Relaxed point defects in Cd3BeO4 (Pmn21)

Each is one defect in a periodic cell, named by the atoms that it adds and removes. Nearby atoms may have rearranged, and its site needn't be the most stable one. Unless it was free, the lattice is the bulk crystal's, which may come from another functional.

Na in place of one Cd atom (Be8Cd23NaO32, charge +3), relaxed in r2SCAN:
64
Lattice="6.6661 5.8395 -5.4148 6.6661 -5.8395 -5.4148 -6.6661 5.8395 -5.4148" pbc="T T T"
O 6.678 4.835 -15.18
Be 6.642 4.825 -13.548
O 5.249 4.038 -13.068
O 8.032 4.003 -13.059
O 3.305 6.901 -12.468
Be 3.319 1.039 -10.932
Be 9.96 1.035 -10.852
Cd 8.278 3.878 -10.876
Cd 4.936 4.031 -10.886
Cd 1.716 9.869 -10.866
Cd 6.64 0.867 -10.814
Cd 1.736 4.026 -10.843
Be 3.32 6.933 -10.846
O 1.864 1.849 -10.749
O 4.669 1.879 -10.42
O 1.913 7.722 -10.37
O 8.573 1.79 -10.316
O 3.318 5.38 -10.189
O 3.278 -0.412 -10.113
O -0.009 4.787 -9.766
O 6.644 4.761 -9.774
Na 1.574 1.541 -8.581
Cd 5.035 1.916 -8.268
Be -0.417 5.01 -8.292
Be 6.644 -1.025 -8.181
Be 6.7 4.786 -8.15
Cd 1.649 7.708 -8.19
Cd 9.994 -0.817 -8.14
Cd -1.598 1.879 -8.056
Cd 8.284 1.919 -8.121
Cd -1.62 7.781 -8.062
Cd 3.317 -0.906 -7.963
Cd 3.577 4.964 -8.041
O 8.043 -1.758 -7.654
O -1.495 4.056 -7.68
O 5.276 -1.801 -7.63
O 6.604 0.544 -7.647
O 8.11 4.057 -7.642
O 0.017 6.326 -7.589
O -0.029 0.493 -7.506
O 5.428 3.931 -7.533
O 2.505 3.006 -7.171
O -3.219 6.672 -7.13
O 3.331 6.899 -7.077
O 3.174 1.722 -6.98
Cd 6.513 -4.985 -5.474
Cd 5.007 -1.98 -5.454
Cd 6.66 0.891 -5.462
Cd -1.829 4.034 -5.476
Cd 0.053 0.902 -5.354
Cd 4.994 3.893 -5.372
O 3.329 -0.5 -5.319
Be 3.285 1.15 -5.314
Cd 1.717 3.824 -5.19
O -1.95 1.892 -4.973
O 3.33 5.285 -4.924
O 4.643 -4.024 -4.833
O 4.716 1.779 -4.835
O 1.968 1.729 -4.6
O -0.046 4.747 -4.42
Cd 3.239 -0.873 -3.043
Cd -1.652 1.935 -2.804
Cd 1.653 1.9 -2.404
O -0.073 0.522 -2.226

Na in place of one Cd atom (Be8Cd23NaO32, charge +2, atomic moments summing to 0.9 μB), loosely relaxed in r2SCAN:
64
Lattice="6.6661 5.8395 -5.4148 6.6661 -5.8395 -5.4148 -6.6661 5.8395 -5.4148" pbc="T T T"
O 6.68 4.855 -15.186
Be 6.643 4.824 -13.552
O 5.25 4.03 -13.08
O 8.028 3.998 -13.06
O 3.302 6.879 -12.478
Be 3.311 1.039 -10.933
Be 9.95 1.024 -10.859
Cd 8.278 3.863 -10.878
Cd 4.932 4.049 -10.899
Be 3.318 6.932 -10.855
Cd 1.717 9.883 -10.865
Cd 6.625 0.863 -10.82
Cd 1.745 4.021 -10.847
O 1.856 1.856 -10.745
O 4.661 1.894 -10.429
O 1.917 7.727 -10.376
O 8.564 1.774 -10.318
O 3.315 5.384 -10.177
O 3.277 -0.399 -10.086
O -0.007 4.79 -9.769
O 6.649 4.752 -9.781
Na 1.602 1.456 -8.598
Cd 5.039 1.923 -8.283
Be -0.421 5.013 -8.298
Be 6.642 -1.032 -8.186
Cd 9.99 -0.823 -8.17
Be 6.696 4.781 -8.155
Cd 1.643 7.71 -8.199
Cd 8.286 1.912 -8.117
Cd -1.638 7.771 -8.064
Cd -1.594 1.871 -8.042
Cd 3.573 4.965 -8.027
Cd 3.325 -0.918 -7.945
O 8.04 -1.755 -7.654
O 6.59 0.542 -7.654
O -1.496 4.057 -7.687
O 5.283 -1.816 -7.626
O 8.11 4.049 -7.646
O 0.017 6.323 -7.592
O -0.024 0.486 -7.497
O 5.425 3.927 -7.534
O 2.48 2.979 -7.2
O -3.22 6.652 -7.124
O 3.329 6.905 -7.086
O 3.179 1.708 -6.985
Cd 6.497 -4.975 -5.487
Cd 5.015 -1.993 -5.451
Cd 6.671 0.888 -5.472
Cd -1.846 4.046 -5.478
Cd 5.009 3.889 -5.364
O 3.333 -0.505 -5.336
Cd 0.06 0.898 -5.347
Be 3.292 1.147 -5.325
Cd 1.7 3.814 -5.198
O -1.951 1.896 -4.992
O 3.324 5.269 -4.956
O 4.625 -4.027 -4.821
O 4.727 1.771 -4.846
O 1.979 1.725 -4.602
O -0.058 4.749 -4.426
Cd 3.229 -0.87 -3.052
Cd -1.655 1.928 -2.823
Cd 1.647 1.894 -2.4
O -0.077 0.516 -2.237

Na in place of one Cd atom (Be8Cd23NaO32, charge +1), relaxed in r2SCAN:
64
Lattice="6.6661 5.8395 -5.4148 6.6661 -5.8395 -5.4148 -6.6661 5.8395 -5.4148" pbc="T T T"
O 6.66 4.812 -15.184
Be 6.64 4.833 -13.548
O 5.252 4.036 -13.041
O 8.029 4.001 -13.048
O 3.292 6.876 -12.474
Be 3.302 1.044 -10.925
Be 9.956 1.02 -10.853
Cd 8.29 3.874 -10.871
Cd 4.943 4.05 -10.865
Be 3.321 6.93 -10.853
Cd 1.71 9.88 -10.865
Cd 6.616 0.872 -10.811
Cd 1.755 4.016 -10.845
O 1.849 1.857 -10.715
O 4.658 1.898 -10.406
O 1.926 7.728 -10.365
O 8.564 1.783 -10.322
O 3.315 5.384 -10.166
O 3.275 -0.408 -10.099
O -0.005 4.792 -9.768
O 6.668 4.784 -9.778
Na 1.58 1.573 -8.555
Cd 5.015 1.917 -8.251
Be -0.412 5.016 -8.294
Be 6.633 -1.029 -8.189
Cd 9.993 -0.834 -8.157
Cd 1.654 7.722 -8.185
Cd 8.285 1.918 -8.119
Be 6.71 4.792 -8.149
Cd -1.629 7.786 -8.062
Cd -1.606 1.87 -8.047
Cd 3.565 4.938 -8.007
Cd 3.298 -0.845 -7.937
O 6.594 0.545 -7.651
O -1.487 4.059 -7.682
O 8.134 4.06 -7.655
O 5.258 -1.804 -7.646
O 8.028 -1.76 -7.646
O 0.029 6.323 -7.588
O -0.017 0.505 -7.535
O 5.456 3.927 -7.54
O 2.497 3.018 -7.188
O -3.213 6.674 -7.118
O 3.335 6.893 -7.083
O 3.172 1.666 -6.998
Cd 5.024 -1.989 -5.47
Cd 6.679 0.894 -5.47
Cd -1.847 4.039 -5.469
Cd 6.512 -4.991 -5.443
Cd 0.083 0.905 -5.396
Be 3.304 1.156 -5.352
Cd 4.975 3.885 -5.382
O 3.349 -0.507 -5.336
Cd 1.698 3.803 -5.2
O -1.942 1.886 -4.99
O 3.318 5.28 -4.933
O 4.63 -4.015 -4.832
O 4.74 1.765 -4.837
O 1.993 1.714 -4.603
O -0.059 4.757 -4.427
Cd 3.249 -0.839 -3.05
Cd -1.651 1.923 -2.817
Cd 1.637 1.886 -2.403
O -0.079 0.516 -2.203

Na in place of one Cd atom (Be20Cd59NaO80, charge -1), relaxed in r2SCAN:
160
Lattice="-13.3321 0 0 -6.6661 -5.8395 10.8296 -6.6661 11.6789 5.4148" pbc="T T T"
Cd -14.95 1.87 2.63
Cd -11.714 1.869 2.63
Be -13.333 -1.054 2.667
Be -6.667 -1.04 2.68
Cd -10.005 -0.853 2.713
Cd -3.329 -0.853 2.711
Cd -8.307 1.901 2.686
Cd -5.025 1.9 2.685
Be -13.332 4.796 2.671
Be -6.666 4.81 2.673
Cd -10.011 4.963 2.7
Cd -3.321 4.963 2.7
O -6.666 0.53 3.224
O -14.711 4.004 3.203
O -11.953 4.004 3.203
O -8.05 4.025 3.204
O -5.282 4.024 3.202
O -13.332 6.362 3.232
O -6.666 6.372 3.235
O -13.333 0.52 3.252
O -16.657 6.89 3.745
O -10.006 6.89 3.745
O -10.007 1.074 3.755
O -3.325 1.074 3.755
Cd -15.034 -1.887 5.412
Cd -11.63 -1.887 5.412
Cd -8.373 -1.913 5.416
Cd -4.958 -1.913 5.415
Cd -13.333 0.876 5.419
Cd -6.666 0.864 5.407
Be -16.667 1.045 5.383
Be -10 1.045 5.383
Cd -15.031 3.938 5.385
Cd -11.632 3.938 5.384
Cd -8.361 3.953 5.391
Cd -4.969 3.952 5.389
Cd -13.333 6.701 5.422
Cd -6.666 6.745 5.423
Be -16.665 6.882 5.376
Be -10.001 6.882 5.376
Cd -18.33 9.85 5.387
Cd -15.04 9.771 5.392
Cd -11.623 9.771 5.391
Cd -8.333 9.848 5.389
O -16.67 -0.517 5.949
O -9.993 -0.517 5.949
O -18.053 1.833 5.911
O -15.287 1.827 5.928
O -11.379 1.827 5.929
O -8.612 1.832 5.91
O -16.665 5.316 5.938
O -9.999 5.316 5.938
O -18.038 7.69 5.896
O -15.278 7.655 5.919
O -11.388 7.654 5.919
O -8.627 7.689 5.896
O -16.64 11.16 5.943
O -10.022 11.159 5.942
O -6.665 4.803 6.449
O -6.665 -1.053 6.453
O -13.331 -1.05 6.471
O -13.331 4.776 6.463
O -19.997 10.598 6.488
O -13.331 10.586 6.465
Cd -14.953 -3.921 8.098
Cd -11.709 -3.922 8.099
Be -13.332 -1.023 8.099
Be -6.666 -1.033 8.083
Cd -16.671 -0.865 8.139
Cd -9.994 -0.864 8.139
Cd -18.363 1.91 8.098
Cd -14.964 1.909 8.109
Cd -11.7 1.909 8.109
Cd -8.3 1.91 8.097
Be -19.999 4.819 8.079
Be -13.333 4.813 8.094
Cd -16.665 4.99 8.124
Cd -10 4.99 8.125
Cd -14.959 7.749 8.111
Cd -11.705 7.749 8.112
Cd -18.362 7.76 8.082
Cd -8.302 7.76 8.082
Cd -18.386 -3.957 8.162
Cd -8.278 -3.955 8.161
O -18.616 -1.813 8.616
O -14.714 -1.805 8.633
O -11.95 -1.806 8.631
O -8.048 -1.812 8.618
O -6.666 0.537 8.634
O -18.617 4.03 8.613
O -14.72 4.03 8.622
O -11.946 4.029 8.621
O -8.048 4.031 8.614
O -19.998 6.383 8.633
O -14.718 9.864 8.639
O -11.946 9.863 8.639
O -13.332 0.541 8.654
O -13.333 6.373 8.666
O -21.389 9.861 8.65
O -18.608 9.86 8.65
O -16.634 -4.768 9.167
O -10.028 -4.768 9.169
O -16.667 1.071 9.165
O -9.996 1.072 9.165
O -16.669 6.914 9.167
O -9.996 6.914 9.167
Na -20.001 -4.966 10.834
Cd -13.334 -5.013 10.818
Be -16.647 -4.773 10.81
Be -10.02 -4.771 10.806
Cd -18.302 -1.929 10.815
Cd -15.038 -1.9 10.823
Cd -11.624 -1.9 10.822
Cd -8.36 -1.928 10.817
Cd -19.998 0.856 10.822
Cd -13.332 0.874 10.842
Be -16.669 1.038 10.795
Be -9.996 1.039 10.795
Cd -21.698 3.94 10.806
Cd -18.296 3.94 10.805
Cd -15.049 3.937 10.808
Cd -11.615 3.937 10.807
Cd -19.998 6.708 10.823
Be -16.67 6.883 10.801
Be -9.996 6.884 10.8
Cd -13.332 6.708 10.88
O -17.981 -3.995 11.331
O -15.235 -4.021 11.326
O -11.433 -4.02 11.324
O -8.687 -3.994 11.331
O -16.671 -0.524 11.346
O -9.992 -0.523 11.346
O -21.943 1.823 11.325
O -18.054 1.823 11.325
O -15.287 1.82 11.333
O -11.378 1.82 11.333
O -21.941 7.666 11.328
O -18.057 7.666 11.329
O -16.674 5.316 11.352
O -9.989 5.316 11.351
O -15.292 7.657 11.356
O -11.373 7.658 11.356
O -13.331 4.741 11.845
O -19.996 -1.054 11.871
O -13.331 -1.051 11.872
O -19.997 4.777 11.862
Cd -21.628 1.898 13.513
Cd -18.368 1.898 13.513
Cd -14.968 1.904 13.528
Cd -11.695 1.904 13.529
Be -19.998 4.799 13.493
Be -13.333 4.824 13.479
Cd -23.329 4.99 13.546
Cd -16.666 4.99 13.548
O -21.379 4.015 14.03
O -18.616 4.015 14.029
O -14.723 4.022 14.019
O -11.94 4.022 14.017
O -19.998 6.364 14.04
O -13.333 6.353 14.013

N in place of one O atom (Be8Cd24NO31, charge +1, atomic moments summing to 1.5 μB), loosely relaxed in r2SCAN:
64
Lattice="6.6661 5.8395 -5.4148 6.6661 -5.8395 -5.4148 -6.6661 5.8395 -5.4148" pbc="T T T"
O 6.664 4.79 -15.182
Be 6.666 4.63 -13.572
Cd 3.329 4.963 -13.529
O 5.268 3.968 -13.032
O 8.061 3.966 -13.033
O 3.391 6.909 -12.511
Be 3.352 6.876 -10.872
Cd 1.702 9.769 -10.863
Cd 6.664 0.871 -10.82
Be 3.319 1.029 -10.845
Be 10.009 1.028 -10.845
Cd 1.698 3.947 -10.843
Cd 4.944 3.897 -10.834
Cd 8.382 3.898 -10.835
Cd -0.003 6.706 -10.817
O 1.962 7.655 -10.353
O 3.306 -0.533 -10.293
O 10.02 -0.533 -10.292
O 1.928 1.817 -10.304
O 4.704 1.796 -10.31
O 8.624 1.796 -10.311
O 3.345 5.314 -10.319
O 6.663 -1.057 -9.776
O -0.003 4.78 -9.778
O 6.663 4.77 -9.812
Be -0.003 4.829 -8.153
Be 6.664 4.797 -8.17
Cd -1.664 7.692 -8.157
Cd 1.662 7.69 -8.157
Be 6.664 -1.029 -8.149
Cd 3.334 -0.876 -8.114
Cd 5.026 1.891 -8.126
Cd 8.304 1.89 -8.127
Cd -1.635 1.982 -8.143
Cd 1.634 1.982 -8.144
Cd 3.356 4.985 -8.126
O 5.28 -1.806 -7.61
O 8.048 -1.806 -7.611
N -0.001 0.455 -7.64
O 6.665 0.539 -7.587
O 5.289 4.015 -7.628
O 8.04 4.015 -7.63
O -1.395 4.061 -7.611
O 1.39 4.06 -7.612
O -0.002 6.386 -7.597
O 3.273 1.07 -7.096
O -3.362 6.9 -7.062
O 3.359 6.899 -7.062
Cd 6.663 -4.975 -5.46
Be 3.31 1.037 -5.457
Cd 4.961 -1.894 -5.427
Cd 4.959 3.931 -5.446
Cd -1.709 3.967 -5.422
Cd 1.703 3.967 -5.423
Cd -0.002 0.892 -5.294
O 4.734 -4.022 -4.887
O 3.315 -0.524 -4.905
O -1.935 1.826 -4.923
O 1.929 1.825 -4.925
O 4.698 1.816 -4.937
Cd 3.306 -0.853 -2.712
Cd -1.633 1.927 -2.717
Cd 1.63 1.927 -2.718
O -0.002 0.531 -2.217

N in place of one O atom (Be8Cd24NO31, atomic moments summing to 0.7 μB), loosely relaxed in r2SCAN:
64
Lattice="6.6661 5.8395 -5.4148 6.6661 -5.8395 -5.4148 -6.6661 5.8395 -5.4148" pbc="T T T"
Be 6.665 4.703 -13.601
Cd 3.333 4.986 -13.525
O 5.265 3.989 -13.047
O 8.064 3.987 -13.047
O 3.408 6.931 -12.508
Be 3.327 1.035 -10.86
Be 10.001 1.035 -10.859
Be 3.36 6.879 -10.865
Cd 1.731 9.753 -10.865
Cd -0.003 0.814 -10.78
Cd 6.664 0.867 -10.834
Cd 1.701 3.934 -10.841
Cd 4.983 3.926 -10.85
Cd 8.344 3.927 -10.85
O 1.955 7.632 -10.358
O 3.329 -0.529 -10.296
O 9.998 -0.529 -10.296
O 1.942 1.813 -10.325
O 4.714 1.814 -10.327
O 8.613 1.814 -10.328
O 3.346 5.305 -10.333
O 6.664 -1.054 -9.784
O -0.004 4.779 -9.784
O 6.663 4.775 -9.763
O -0.002 10.522 -9.808
Be 6.664 -1.024 -8.155
Be -0.002 4.839 -8.154
Cd -1.658 7.721 -8.168
Cd 1.657 7.72 -8.168
Cd 3.329 -0.853 -8.11
Cd 5.007 1.89 -8.137
Cd 8.322 1.89 -8.138
Cd -1.577 1.972 -8.145
Cd 1.574 1.972 -8.146
Be 6.664 4.791 -8.142
Cd 3.352 4.985 -8.138
O 5.281 -1.798 -7.612
O 8.048 -1.799 -7.613
N -0.002 0.468 -7.559
O 6.665 0.548 -7.607
O 5.275 4.005 -7.622
O 8.054 4.005 -7.624
O -1.394 4.076 -7.61
O 1.39 4.075 -7.611
O -0.001 6.4 -7.612
O 3.255 1.092 -7.093
O -3.342 6.897 -7.075
O 3.34 6.896 -7.074
Cd 4.958 -1.907 -5.425
Cd -0.002 0.869 -5.383
Cd 6.663 0.862 -5.418
Be 3.302 1.04 -5.45
Cd -1.705 3.933 -5.42
Cd 1.7 3.934 -5.421
Cd 4.931 3.913 -5.448
O 4.719 -4.026 -4.909
O 3.315 -0.534 -4.918
O -1.957 1.827 -4.864
O 1.952 1.828 -4.865
O 4.706 1.793 -4.942
Cd 3.311 -0.854 -2.723
Cd -1.611 1.912 -2.685
Cd 1.608 1.912 -2.685
O -0.001 0.51 -2.145

N in place of one O atom (Be8Cd24NO31, charge +3), loosely relaxed in r2SCAN:
64
Lattice="6.6661 5.8395 -5.4148 6.6661 -5.8395 -5.4148 -6.6661 5.8395 -5.4148" pbc="T T T"
O 6.715 4.807 -15.186
Cd 4.988 7.265 -13.851
Be 6.706 4.823 -13.561
Cd 3.23 4.962 -13.356
O 5.259 4.124 -13.083
O 8.038 4.029 -12.993
O 3.367 7.001 -12.495
Be 9.994 1.023 -10.921
Cd 5.047 3.848 -10.933
Cd 1.676 3.868 -10.88
Be 3.318 6.872 -10.875
Cd 1.673 9.7 -10.86
Cd 0.186 0.85 -10.832
Cd 6.705 0.884 -10.82
Be 3.372 1.071 -10.841
Cd 8.367 3.984 -10.821
O 3.323 5.238 -10.474
O 8.66 1.849 -10.409
O 4.761 1.783 -10.329
O 1.934 7.598 -10.324
O 10.038 -0.459 -10.173
O 2.03 1.852 -10.171
O 4.662 7.549 -10.141
O -0.005 4.85 -9.821
O 6.632 4.773 -9.758
Cd 3.833 5.123 -8.418
Be 0.082 5.271 -8.38
Be 6.636 -0.999 -8.21
Cd 3.192 -0.752 -8.176
Cd 5.035 1.899 -8.158
Cd 8.338 1.902 -8.229
Cd -1.69 7.872 -8.192
Be 6.71 4.758 -8.134
Cd 1.732 7.824 -8.149
Cd 1.655 2.009 -7.993
O 5.193 -1.732 -7.736
O 6.695 0.541 -7.688
O 7.952 -1.835 -7.632
O 0.08 0.533 -7.583
N 0.239 3.792 -7.612
O 8.074 3.981 -7.624
O -0.022 6.546 -7.629
O 5.384 3.961 -7.536
O -0.913 3.414 -7.264
O 3.336 1.099 -7.068
O 3.285 6.72 -7.12
O -3.359 7.036 -7.063
Cd 4.926 -1.833 -5.518
Cd 6.65 0.969 -5.543
Cd -0.084 0.857 -5.416
Be 3.347 1.069 -5.443
Cd 4.982 4.004 -5.379
Cd 1.849 3.941 -5.204
O 4.79 -3.989 -5.118
O 1.919 1.82 -4.96
Cd -1.822 3.82 -5.03
O -3.367 5.305 -4.989
O 4.716 1.855 -4.937
O 3.362 -0.49 -4.828
O 0.023 4.761 -4.458
Cd 1.566 1.925 -2.779
Cd 3.117 -0.672 -2.679
Cd -1.598 1.942 -2.491
O 0.027 0.497 -2.169

N in place of one O atom (Be8Cd24NO31, charge +2, atomic moments summing to 0.8 μB), loosely relaxed in r2SCAN:
64
Lattice="6.6661 5.8395 -5.4148 6.6661 -5.8395 -5.4148 -6.6661 5.8395 -5.4148" pbc="T T T"
O 6.652 4.821 -15.199
Be 6.656 4.81 -13.575
Cd 3.316 5.009 -13.509
O 5.26 4.042 -13.072
O 8.052 4.033 -13.082
O 3.34 6.968 -12.497
Be 3.335 1.041 -10.87
Be 9.984 1.043 -10.875
Cd 4.993 3.903 -10.904
Cd 8.34 3.914 -10.919
Be 3.327 6.889 -10.875
Cd 6.661 0.857 -10.796
Cd 1.679 3.919 -10.824
Cd 1.684 9.748 -10.779
O 4.708 1.808 -10.355
O 8.615 1.821 -10.362
O 3.328 5.284 -10.372
O 9.987 -0.519 -10.312
O 1.949 1.817 -10.285
O 1.954 7.63 -10.319
O 6.689 -1.096 -9.809
O 6.668 4.721 -9.762
O -0.019 4.876 -9.822
Be 0.033 5.079 -8.288
Cd 3.595 5.149 -8.256
Be 6.666 -0.991 -8.172
Cd -1.621 1.753 -8.203
Cd 5.005 1.912 -8.176
Cd 8.31 1.912 -8.19
Cd -1.696 7.778 -8.165
Cd 1.626 7.77 -8.154
Cd 3.328 -0.857 -8.14
Cd 1.661 1.793 -8.111
Be 6.623 4.757 -8.136
O 6.656 0.568 -7.679
O 5.284 -1.771 -7.633
O 8.036 -1.739 -7.584
O 5.258 4 -7.581
O -0.043 6.457 -7.594
O 0.006 0.493 -7.541
N 0.787 3.792 -7.473
O 7.947 3.96 -7.531
O -0.622 3.742 -7.429
O 3.356 1.037 -7.059
O -3.385 6.937 -7.085
O 3.322 6.909 -7.091
Cd 6.685 -4.979 -5.45
Cd 6.668 0.939 -5.517
Cd 4.96 -1.886 -5.447
Cd 0.006 0.837 -5.362
Be 3.351 1.028 -5.438
Cd 4.963 3.928 -5.391
Cd -1.737 3.884 -5.306
Cd 1.767 3.888 -5.349
O 4.725 -4.002 -4.935
O 3.325 -0.559 -4.89
O -1.951 1.778 -4.871
O 1.966 1.776 -4.861
O 4.719 1.804 -4.922
O -3.323 5.298 -4.941
Cd 2.884 -0.663 -2.804
Cd -1.603 1.967 -2.673
Cd 1.561 2.029 -2.694
O 0.005 0.52 -2.222

N in place of one O atom (Be20Cd60NO79, charge -1), relaxed in r2SCAN:
160
Lattice="-13.3321 0 0 -6.6661 -5.8395 10.8296 -6.6661 11.6789 5.4148" pbc="T T T"
Be -13.329 -1.074 2.659
Be -6.666 -1.03 2.68
Cd -10.036 -0.815 2.735
Cd -3.294 -0.812 2.735
Cd -14.917 1.903 2.715
Cd -11.743 1.898 2.711
Cd -8.293 1.916 2.685
Cd -5.037 1.917 2.685
Be -13.332 4.827 2.68
Be -6.666 4.813 2.688
Cd -9.996 4.978 2.724
Cd -3.336 4.98 2.723
N -13.331 0.529 3.182
O -6.666 0.536 3.225
O -8.045 4.033 3.223
O -5.286 4.034 3.223
O -14.725 4.063 3.212
O -11.94 4.06 3.21
O -13.332 6.393 3.237
O -6.667 6.378 3.238
O -9.968 1.105 3.777
O -3.362 1.106 3.778
O -16.662 6.911 3.76
O -10.001 6.91 3.76
Cd -13.338 0.858 5.324
Cd -15.01 -1.867 5.385
Cd -11.652 -1.867 5.386
Cd -8.373 -1.905 5.404
Cd -4.959 -1.905 5.402
Cd -6.668 0.853 5.412
Be -16.68 1.051 5.405
Be -9.989 1.051 5.404
Cd -15.018 3.911 5.392
Cd -11.644 3.91 5.389
Cd -8.373 3.937 5.41
Cd -4.958 3.936 5.409
Cd -13.332 6.689 5.43
Cd -6.667 6.706 5.429
Be -16.659 6.866 5.389
Be -10.007 6.866 5.389
Cd -18.268 9.765 5.399
Cd -15.036 9.775 5.413
Cd -11.626 9.774 5.412
Cd -8.395 9.765 5.4
O -16.669 -0.524 5.943
O -9.994 -0.524 5.943
O -18.073 1.821 5.942
O -8.596 1.821 5.94
O -16.65 5.302 5.943
O -10.013 5.302 5.943
O -18.043 7.64 5.918
O -8.623 7.64 5.917
O -15.279 7.655 5.926
O -11.386 7.656 5.926
O -16.657 11.162 5.948
O -10.006 11.161 5.947
O -15.311 1.826 5.967
O -11.361 1.824 5.963
O -19.998 10.515 6.439
O -6.666 -1.07 6.463
O -13.331 -1.042 6.489
O -13.33 4.771 6.475
O -6.665 4.777 6.466
O -13.331 10.611 6.464
Cd -14.957 -3.916 8.097
Cd -11.703 -3.918 8.098
Be -13.334 -1.024 8.111
Be -6.667 -1.037 8.095
Cd -16.665 -0.854 8.132
Cd -10.003 -0.855 8.132
Cd -18.366 1.9 8.123
Cd -14.951 1.902 8.123
Cd -11.715 1.9 8.12
Cd -8.302 1.9 8.121
Be -19.999 4.797 8.096
Be -13.332 4.811 8.106
Cd -16.652 4.967 8.129
Cd -10.014 4.967 8.129
Cd -18.358 7.705 8.106
Cd -8.307 7.708 8.106
Cd -14.966 7.759 8.116
Cd -11.696 7.76 8.115
Cd -18.381 -3.944 8.155
Cd -8.281 -3.943 8.154
O -18.613 -1.813 8.63
O -14.717 -1.807 8.644
O -11.95 -1.809 8.642
O -8.054 -1.812 8.631
O -18.611 4.021 8.63
O -8.054 4.022 8.63
O -21.395 9.807 8.614
O -18.599 9.804 8.614
O -14.726 9.878 8.627
O -11.936 9.878 8.626
O -13.334 0.529 8.693
O -6.668 0.527 8.654
O -14.709 4.026 8.652
O -11.957 4.023 8.651
O -20 6.352 8.663
O -13.331 6.38 8.654
O -16.641 -4.774 9.163
O -10.019 -4.773 9.165
O -16.662 1.069 9.182
O -10.004 1.068 9.181
O -16.647 6.889 9.181
O -10.016 6.888 9.181
Cd -13.332 -4.984 10.829
Be -16.654 -4.793 10.796
Be -10.01 -4.793 10.797
Cd -18.297 -1.895 10.827
Cd -15.036 -1.891 10.827
Cd -11.625 -1.892 10.825
Cd -8.365 -1.896 10.828
Cd -19.999 0.878 10.836
Be -16.664 1.046 10.809
Be -10.002 1.047 10.809
Cd -21.697 3.95 10.816
Cd -18.297 3.949 10.816
Cd -15.025 3.957 10.836
Cd -11.635 3.957 10.834
Cd -19.999 6.721 10.845
Cd -13.332 6.728 10.843
Be -16.664 6.885 10.811
Be -10.002 6.885 10.812
Cd -13.332 0.874 10.869
Cd -19.998 -4.994 10.964
O -18.023 -4 11.313
O -15.266 -4.015 11.327
O -11.398 -4.015 11.328
O -8.641 -4 11.317
O -21.949 1.832 11.338
O -18.049 1.832 11.339
O -15.284 1.836 11.346
O -11.381 1.836 11.347
O -21.949 7.681 11.328
O -18.049 7.681 11.328
O -16.662 -0.515 11.366
O -10 -0.515 11.365
O -16.671 5.319 11.368
O -9.991 5.319 11.369
O -15.284 7.662 11.365
O -11.382 7.663 11.366
O -13.33 -1.059 11.889
O -19.998 -1.039 11.878
O -19.997 4.787 11.88
O -13.33 4.811 11.901
Cd -21.634 1.911 13.525
Cd -18.361 1.911 13.527
Cd -14.967 1.907 13.534
Cd -11.696 1.905 13.535
Be -19.998 4.811 13.51
Be -13.332 4.818 13.536
Cd -23.325 4.981 13.553
Cd -16.672 4.982 13.552
O -14.723 4.025 14.041
O -11.942 4.023 14.04
O -21.378 4.027 14.052
O -18.618 4.026 14.05
O -19.997 6.378 14.055
O -13.332 6.363 14.143

Tl in place of one Cd atom (Be8Cd23O32Tl, charge +1), loosely relaxed in r2SCAN:
64
Lattice="6.6661 5.8395 -5.4148 6.6661 -5.8395 -5.4148 -6.6661 5.8395 -5.4148" pbc="T T T"
O 6.679 4.8 -15.204
Be 6.688 4.786 -13.588
Cd 3.364 4.975 -13.544
O 5.314 4.022 -13.039
O 8.072 4.043 -13.043
O 3.325 6.882 -12.483
Be 3.346 1.026 -10.857
Be 9.994 1.042 -10.866
Cd 4.947 3.922 -10.856
Cd 1.697 3.966 -10.908
Be 3.316 6.873 -10.855
Cd 1.702 9.766 -10.852
Cd 6.665 0.87 -10.835
Cd 8.369 3.924 -10.848
Cd -0.013 6.693 -10.799
O 3.324 -0.525 -10.305
O 10.018 -0.526 -10.315
O 1.929 1.829 -10.294
O 4.708 1.811 -10.321
O 8.61 1.809 -10.321
O 3.328 5.303 -10.296
O 1.931 7.65 -10.324
O 6.637 -1.047 -9.784
O 0.015 4.75 -9.784
O 6.655 4.739 -9.791
Be 6.672 -1.036 -8.156
Be -0.025 4.804 -8.169
Be 6.667 4.787 -8.164
Cd 3.381 -0.917 -8.131
Cd -1.692 1.92 -8.149
Tl 1.623 1.903 -8.122
Cd 5.097 1.907 -8.15
Cd 8.296 1.895 -8.132
Cd 3.366 5.001 -8.115
Cd -1.637 7.735 -8.127
Cd 1.625 7.756 -8.14
O 8.074 -1.829 -7.669
O 5.311 -1.825 -7.593
O 6.674 0.514 -7.571
O -0.006 0.553 -7.591
O -1.394 4.028 -7.63
O 1.391 4.001 -7.601
O 5.287 4.014 -7.604
O 8.052 4.019 -7.624
O 0.007 6.356 -7.609
O 3.346 1.06 -7.107
O -3.357 6.924 -7.066
O 3.321 6.911 -7.078
Cd 6.629 -4.991 -5.466
Cd 4.955 -1.897 -5.41
Cd -0.054 0.841 -5.354
Be 3.319 1.039 -5.438
Cd -1.71 3.939 -5.445
Cd 4.981 3.924 -5.417
Cd 1.702 3.966 -5.366
O 1.914 1.816 -4.976
O 4.713 -4.019 -4.916
O 3.32 -0.518 -4.897
O -1.975 1.827 -4.907
O 4.694 1.811 -4.905
Cd 1.631 1.893 -2.773
Cd 3.318 -0.849 -2.701
Cd -1.645 1.915 -2.721
O -0.001 0.529 -2.227
